Relaxed crystal structures

InAl3Sb4 (Pmn21), relaxed in r2SCAN+rVV10:
{"group": "Pmn2_1", "cell": {"a": 4.417, "b": 17.684, "c": 6.234}, "sites": [["In", "2a", 0, 0.0672, 0.99], ["Al", "2a", 0, 0.3177, -0.0128], ["Al", "2a", 0, 0.5614, -0.0138], ["Al", "2a", 0, 0.8043, -0.0104], ["Sb", "2a", 0, 0.9306, 0.7609], ["Sb", "2a", 0, 0.1973, 0.7301], ["Sb", "2a", 0, 0.4394, 0.7325], ["Sb", "2a", 0, 0.6834, 0.732]]}

InAl3Sb4 (Pmm2), relaxed in r2SCAN+rVV10:
{"group": "Pmm2", "cell": {"a": 4.413, "b": 26.567, "c": 6.234}, "sites": [["In", "1a", 0, 0, 0.005], ["In", "2h", 0.5, 0.0904, 0.5031], ["Al", "2g", 0, 0.1751, 1.0013], ["Al", "2h", 0.5, 0.2567, 0.499], ["Al", "2g", 0, 0.3371, 0.9974], ["Al", "2h", 0.5, 0.4188, 0.4972], ["Al", "1b", 0, 0.5, 0.9969], ["Sb", "1c", 0.5, 0, 0.2734], ["Sb", "2g", 0, 0.0907, 0.7735], ["Sb", "2h", 0.5, 0.1767, 0.2419], ["Sb", "2g", 0, 0.2557, 0.744], ["Sb", "2h", 0.5, 0.3376, 0.244], ["Sb", "2g", 0, 0.4185, 0.7441], ["Sb", "1d", 0.5, 0.5, 0.2438]]}

In2GaAl9Sb12 (Pm), relaxed in r2SCAN+rVV10:
{"group": "Pm", "cell": {"a": 26.39, "b": 4.389, "c": 6.208, "beta": 90}, "sites": [["In", "1a", 0.955, 0, 0.004], ["In", "1b", 0.0449, 0.5, 0.5036], ["Ga", "1a", 0.1313, 0, 0.0031], ["Al", "1b", 0.2125, 0.5, 0.5009], ["Al", "1a", 0.2939, 0, 0.0001], ["Al", "1b", 0.3764, 0.5, 0.4997], ["Al", "1a", 0.4582, 0, -0.0005], ["Al", "1b", 0.5405, 0.5, 0.4994], ["Al", "1a", 0.6223, 0, -0.0004], ["Al", "1b", 0.7047, 0.5, 0.4999], ["Al", "1a", 0.7862, 0, 0.0013], ["Al", "1b", 0.868, 0.5, 0.5039], ["Sb", "1b", 0.953, 0.5, 0.2773], ["Sb", "1a", 0.0469, 0, 0.7766], ["Sb", "1b", 0.1319, 0.5, 0.2433], ["Sb", "1a", 0.2118, 0, 0.7474], ["Sb", "1b", 0.2944, 0.5, 0.248], ["Sb", "1a", 0.376, 0, 0.7477], ["Sb", "1b", 0.4584, 0.5, 0.2475], ["Sb", "1a", 0.5403, 0, 0.7475], ["Sb", "1b", 0.6226, 0.5, 0.2476], ["Sb", "1a", 0.7044, 0, 0.7477], ["Sb", "1b", 0.7868, 0.5, 0.2476], ["Sb", "1a", 0.8673, 0, 0.7463]]}

InAl2Sb3 (Imm2), relaxed in r2SCAN+rVV10:
{"group": "Imm2", "cell": {"a": 4.435, "b": 40.035, "c": 6.262}, "sites": [["In", "2a", 0, 0, 0.005], ["In", "4d", 0, 0.4402, 0.0031], ["Al", "4d", 0, 0.1157, 0.0013], ["Al", "4d", 0, 0.3302, 0.9989], ["Al", "4d", 0, 0.2228, 0.9977], ["Sb", "2b", 0, 0.5, 0.7714], ["Sb", "4d", 0, 0.06, 0.7717], ["Sb", "4d", 0, 0.3832, 0.7407], ["Sb", "4d", 0, 0.169, 0.7429], ["Sb", "4d", 0, 0.2766, 0.7433]]}

InAl7Sb8 (Pmn21), relaxed in r2SCAN+rVV10:
{"group": "Pmn2_1", "cell": {"a": 4.386, "b": 35.119, "c": 6.192}, "sites": [["In", "2a", 0, 0.034, 0.004], ["Al", "2a", 0, 0.1607, 0.002], ["Al", "2a", 0, 0.284, 0.0007], ["Al", "2a", 0, 0.4074, 0.0006], ["Al", "2a", 0, 0.5309, 0.0005], ["Al", "2a", 0, 0.6545, 0.0006], ["Al", "2a", 0, 0.778, 0.0009], ["Al", "2a", 0, 0.9009, 0.004], ["Sb", "2a", 0, 0.9649, 0.7775], ["Sb", "2a", 0, 0.8397, 0.7483], ["Sb", "2a", 0, 0.7162, 0.7488], ["Sb", "2a", 0, 0.5927, 0.7487], ["Sb", "2a", 0, 0.4691, 0.7487], ["Sb", "2a", 0, 0.3457, 0.7487], ["Sb", "2a", 0, 0.2223, 0.7487], ["Sb", "2a", 0, 0.0998, 0.7464]]}

In2GaAl14Sb17 (Cm), relaxed in r2SCAN+rVV10:
{"group": "Im", "cell": {"a": 74.558, "b": 4.38, "c": 6.191, "beta": 90}, "sites": [["In", "2a", 0.9841, 0, 0.0037], ["In", "2a", 0.516, 0, 0.0034], ["Ga", "2a", 0.0466, 0, 0.0029], ["Al", "2a", 0.5754, 0, 0.0007], ["Al", "2a", 0.1043, 0, 0], ["Al", "2a", 0.6335, 0, -0.0004], ["Al", "2a", 0.1625, 0, -0.0006], ["Al", "2a", 0.6917, 0, -0.0005], ["Al", "2a", 0.2207, 0, -0.0005], ["Al", "2a", 0.7498, 0, -0.0005], ["Al", "2a", 0.2789, 0, -0.0005], ["Al", "2a", 0.808, 0, -0.0004], ["Al", "2a", 0.3372, 0, -0.0004], ["Al", "2a", 0.8662, 0, -0.0002], ["Al", "2a", 0.3954, 0, 0.0001], ["Al", "2a", 0.9243, 0, 0.0014], ["Al", "2a", 0.4533, 0, 0.0038], ["Sb", "2a", 0.4834, 0, 0.778], ["Sb", "2a", 0.0167, 0, 0.7773], ["Sb", "2a", 0.5468, 0, 0.7437], ["Sb", "2a", 0.0752, 0, 0.7477], ["Sb", "2a", 0.6044, 0, 0.7484], ["Sb", "2a", 0.1334, 0, 0.7481], ["Sb", "2a", 0.6626, 0, 0.748], ["Sb", "2a", 0.1916, 0, 0.748], ["Sb", "2a", 0.7208, 0, 0.748], ["Sb", "2a", 0.2498, 0, 0.7481], ["Sb", "2a", 0.7789, 0, 0.7481], ["Sb", "2a", 0.308, 0, 0.7482], ["Sb", "2a", 0.8371, 0, 0.7482], ["Sb", "2a", 0.3663, 0, 0.7483], ["Sb", "2a", 0.8953, 0, 0.7484], ["Sb", "2a", 0.4244, 0, 0.7482], ["Sb", "2a", 0.953, 0, 0.7468]]}

InAl11Sb12 (Pmn21), relaxed in r2SCAN+rVV10:
{"group": "Pmn2_1", "cell": {"a": 4.377, "b": 52.533, "c": 6.179}, "sites": [["In", "2a", 0, 0.0227, 0.0037], ["Al", "2a", 0, 0.1076, 0.0017], ["Al", "2a", 0, 0.1901, 0.0004], ["Al", "2a", 0, 0.2727, 0.0001], ["Al", "2a", 0, 0.3553, 0], ["Al", "2a", 0, 0.438, 0], ["Al", "2a", 0, 0.5207, 0], ["Al", "2a", 0, 0.6033, 0], ["Al", "2a", 0, 0.686, 0], ["Al", "2a", 0, 0.7687, 0.0001], ["Al", "2a", 0, 0.8514, 0.0005], ["Al", "2a", 0, 0.9337, 0.0037], ["Sb", "2a", 0, 0.9765, 0.778], ["Sb", "2a", 0, 0.8927, 0.7485], ["Sb", "2a", 0, 0.81, 0.7489], ["Sb", "2a", 0, 0.7274, 0.7488], ["Sb", "2a", 0, 0.6447, 0.7487], ["Sb", "2a", 0, 0.562, 0.7486], ["Sb", "2a", 0, 0.4793, 0.7486], ["Sb", "2a", 0, 0.3967, 0.7486], ["Sb", "2a", 0, 0.314, 0.7487], ["Sb", "2a", 0, 0.2314, 0.7488], ["Sb", "2a", 0, 0.1488, 0.7488], ["Sb", "2a", 0, 0.0668, 0.7467]]}

InAl3Sb4 (P-4m2), relaxed in r2SCAN+rVV10:
{"group": "P-4m2", "cell": {"a": 4.414, "c": 25.03}, "sites": [["Sb", "1a", 0, 0, 0], ["In", "2g", 0, 0.5, 0.068], ["Sb", "2f", 0.5, 0.5, 0.1366], ["Al", "2g", 0, 0.5, 0.8035], ["Sb", "2e", 0, 0, 0.2573], ["Al", "2g", 0, 0.5, 0.318], ["Sb", "2f", 0.5, 0.5, 0.3787], ["Al", "2g", 0, 0.5, 0.5607], ["Sb", "1d", 0, 0, 0.5]]}

InAl7Sb8 (C2), relaxed in r2SCAN+rVV10:
{"group": "C2", "cell": {"a": 13.86, "b": 6.202, "c": 12.398, "beta": 116.56}, "sites": [["In", "2a", 0, 0, 0], ["Al", "2b", 0, -0.0017, 0.5], ["Al", "4c", 0.0001, 0.4991, 0.2532], ["Al", "4c", 0.2519, 0.4999, 0.1278], ["Al", "4c", 0.2518, -0.0017, 0.3779], ["Sb", "4c", 0.13, 0.2633, 0.9349], ["Sb", "4c", 0.1297, 0.7392, 0.1964], ["Sb", "4c", 0.1242, 0.2458, 0.4369], ["Sb", "4c", 0.1245, 0.7484, 0.6859]]}

InAl7Sb8 (C2), relaxed in r2SCAN+rVV10:
{"group": "C2", "cell": {"a": 13.854, "b": 6.2, "c": 24.818, "beta": 116.56}, "sites": [["In", "4c", 0.1232, 0.25, 0.9673], ["Al", "4c", 0.1273, 0.7503, 0.0982], ["Al", "4c", 0.1269, 0.2523, 0.2226], ["Al", "4c", 0.1257, 0.7529, 0.3458], ["Al", "4c", 0.1249, 0.2528, 0.4689], ["Al", "4c", 0.1245, 0.7527, 0.5924], ["Al", "4c", 0.1249, 0.2529, 0.7163], ["Al", "4c", 0.1224, 0.7515, 0.8385], ["Sb", "2a", 0, 0.9705, 0], ["Sb", "4c", 0.2503, 0.496, 0.0694], ["Sb", "4c", 0.005, 0.5101, 0.1317], ["Sb", "4c", 0.2506, 0.0039, 0.1907], ["Sb", "4c", 0.0013, 0.0053, 0.2535], ["Sb", "4c", 0.2511, 0.5038, 0.3151], ["Sb", "4c", 0, 0.5042, 0.3763], ["Sb", "4c", 0.2505, 0.0037, 0.4385], ["Sb", "2b", 0, 0.0043, 0.5]]}
